Relaxed structures from a DFT study of gaseous SiHFCl2; name: dichlorofluorosilane

They can include metastable forms and fragments. An ion may have rearranged or come apart. Learned potentials proposed many of the starting structures.

The cation of SiHFCl2 (2 Cl, 1 F, 1 H and 1 Si atoms, charge +1, doublet), relaxed in ωB97X-D3(BJ):
5
pbc="F F F"
Si 0.051 -0.152 -0.28
H -0.172 -1.545 -0.638
F 0.607 0.766 -1.399
Cl 0.995 0.172 1.538
Cl -1.481 0.759 0.779

The anion of SiHFCl2 (2 Cl, 1 F, 1 H and 1 Si atoms, charge -1, doublet), relaxed in ωB97X-D3(BJ):
5
pbc="F F F"
Si -0.057 0.122 0.205
H 0.333 -1.318 0.238
F 0.001 0.566 -1.365
Cl 2.02 0.905 0.709
Cl -2.297 -0.276 0.213
